Relaxed surfaces of Na3Fe5O9 (C2/c)

Miller indices refer to the conventional cell with roughly a = 13.4 Å, b = 12.1 Å, c = 5.3 Å, beta = 90.8°. A slab's termination, or an adsorbate's site, needn't be the most stable one. Unless it was free, the lattice is the bulk crystal's, which may come from another functional.

A (10-1) slab (50 Fe, 30 Na and 90 O atoms, net moment 0.5 μB), relaxed in r2SCAN+rVV10 with the first 54 atoms held:
170
Lattice="11.93 0 0 0 14.3881 0 0 0 26.9505" pbc="T T F"
O 6.557 1.883 11.483
O 11.337 9.077 11.483
O 4.672 4.673 11.746
Fe 3.845 6.314 11.748
O 1.293 11.867 11.746
Fe 2.12 13.508 11.748
Fe 10.008 6.021 11.889
Fe 7.887 13.215 11.889
Na 6.909 4.365 12.221
Na 10.986 11.559 12.221
Na 0.95 4.818 12.29
Na 5.015 12.012 12.29
Fe 4.046 3.167 12.638
Fe 1.919 10.361 12.638
Fe 9.823 2.874 12.756
O 10.653 4.512 12.762
Fe 8.072 10.068 12.756
O 7.242 11.706 12.762
O 5.333 0.087 12.988
O 0.632 7.281 12.988
O 8.155 0.071 13.251
O 9.74 7.265 13.251
O 2.41 3.433 13.426
O 3.555 10.627 13.426
Na 1.145 1.49 13.471
Fe 6.747 1.521 13.54
O 10.826 1.49 13.474
O 3.552 6.744 13.517
Na 4.82 8.684 13.471
O 7.069 8.684 13.474
Fe 11.148 8.715 13.54
O 2.413 13.938 13.517
O 8.188 2.916 13.678
O 9.707 10.11 13.678
O 5.372 2.879 13.923
O 0.593 10.073 13.923
Fe 9.81 0.116 14.188
O 7.258 5.669 14.185
Fe 8.085 7.31 14.188
O 10.637 12.863 14.185
Fe 1.922 7.016 14.329
Fe 4.043 14.21 14.329
Na 5.021 5.361 14.661
Na 10.98 5.814 14.73
Na 0.944 12.555 14.661
Na 6.915 13.008 14.73
Fe 7.884 4.163 15.078
Fe 10.011 11.357 15.078
Fe 2.107 3.869 15.196
O 1.277 5.507 15.202
Fe 3.858 11.063 15.196
O 4.688 12.701 15.202
O 6.597 1.083 15.428
O 11.298 8.277 15.428
Na 1.26 2.939 7.53
Na 4.703 10.138 7.53
O 11.091 2.247 7.859
O 6.801 9.441 7.861
Fe 9.954 0.973 8.075
O 0.783 5.888 8.132
Fe 7.939 8.167 8.074
O 5.181 13.079 8.132
Fe 4.12 0.268 8.212
Fe 1.845 7.464 8.212
O 2.584 1.206 8.441
O 3.379 8.405 8.443
O 3.545 4.83 8.538
O 9.945 5.474 8.485
O 2.421 12.02 8.539
O 7.95 12.667 8.485
Na 4.915 6.614 8.577
O 7.143 6.636 8.596
Na 1.05 13.804 8.576
O 10.753 13.83 8.597
O 8.21 0.891 8.756
Fe 11.09 6.778 8.806
O 9.685 8.086 8.755
Fe 6.804 13.972 8.807
O 5.611 1.024 9.094
O 0.354 8.22 9.095
Fe 8.21 5.311 9.286
Fe 9.685 12.506 9.287
O 7.336 3.736 9.355
Fe 2.034 5.062 9.405
O 10.56 10.93 9.355
Fe 3.931 12.255 9.407
Na 0.943 10.586 9.547
Na 5.022 3.396 9.552
Na 10.957 3.704 9.598
Na 6.938 10.9 9.599
O 1.309 3.459 10.024
O 4.656 10.655 10.03
Fe 7.845 2.181 10.145
Fe 10.05 9.375 10.143
Fe 2.153 1.823 10.18
Fe 3.813 9.019 10.182
O 11.33 6.323 10.613
O 6.564 13.516 10.613
O 2.167 6.255 10.868
O 3.796 13.447 10.87
O 1.133 0.496 10.988
O 9.499 2.407 10.973
O 4.832 7.692 10.987
O 8.397 9.601 10.974
Na 10.807 0.479 11.114
Fe 5.172 0.57 11.147
O 8.396 5.778 11.071
Na 7.087 7.672 11.113
Fe 0.793 7.76 11.145
O 9.5 12.971 11.073
O 3.732 1.939 11.199
O 2.234 9.136 11.204
O 3.723 1.052 15.697
O 2.258 8.252 15.686
Na 10.786 2.528 15.846
Na 7.125 9.717 15.833
O 1.107 2.5 15.946
Fe 5.176 2.452 15.916
O 9.502 4.42 15.861
Fe 0.764 9.602 15.878
O 4.881 9.665 15.86
O 8.396 11.608 15.862
O 9.486 0.596 15.961
O 8.417 7.787 15.964
O 3.749 3.915 16.097
O 6.496 3.86 16.292
O 2.27 11.022 16.29
O 11.424 11.034 16.271
Fe 3.879 8.359 16.7
Fe 7.843 0.822 16.836
Fe 2.153 1.216 16.763
Fe 10.053 8.003 16.846
O 4.681 6.717 16.911
O 1.29 13.973 16.908
Na 6.97 6.559 17.336
Na 0.978 6.775 17.36
Na 10.938 13.81 17.364
Na 5.032 14.01 17.35
Fe 3.94 5.135 17.572
O 10.647 6.451 17.556
Fe 2.073 12.463 17.603
O 7.274 13.646 17.554
Fe 9.713 4.903 17.656
O 0.577 9.084 17.743
Fe 8.21 12.105 17.655
O 5.43 1.906 17.77
O 8.169 2.07 18.209
Fe 6.864 3.554 18.177
O 9.766 9.273 18.21
Fe 11.058 10.763 18.161
O 10.758 3.547 18.329
O 7.19 10.742 18.347
Na 1.035 3.651 18.373
O 8.053 4.884 18.44
O 2.427 5.417 18.417
O 3.505 9.055 18.42
Fe 1.981 10.032 18.363
Na 4.999 10.862 18.429
O 9.883 12.096 18.418
O 3.611 12.633 18.428
O 2.527 1.843 18.51
Fe 4.108 2.719 18.722
O 0.893 11.512 18.8
Fe 9.924 2.051 18.906
O 5.124 4.298 18.862
Fe 7.993 9.212 18.878
O 6.807 7.979 19.098
O 11.076 0.79 19.161
Na 4.725 7.276 19.406
Na 1.23 0.186 19.495
